Relaxed crystal structures

BaIrGe2As (I4mm), relaxed in r2SCAN:
{"group": "I4mm", "cell": {"a": 4.551, "c": 10.346}, "sites": [["Ba", "2a", 0, 0, 0], ["Ir", "2a", 0, 0, 0.3393], ["As", "2a", 0, 0, 0.5781], ["Ge", "4b", 0, 0.5, 0.2423]]}

YIrGe2Si (I4mm), no spin, relaxed in r2SCAN:
{"group": "I4mm", "cell": {"a": 4.314, "c": 9.855}, "sites": [["Y", "2a", 0, 0, 0], ["Ir", "2a", 0, 0, 0.35], ["Si", "2a", 0, 0, 0.5807], ["Ge", "4b", 0, 0.5, 0.2332]]}
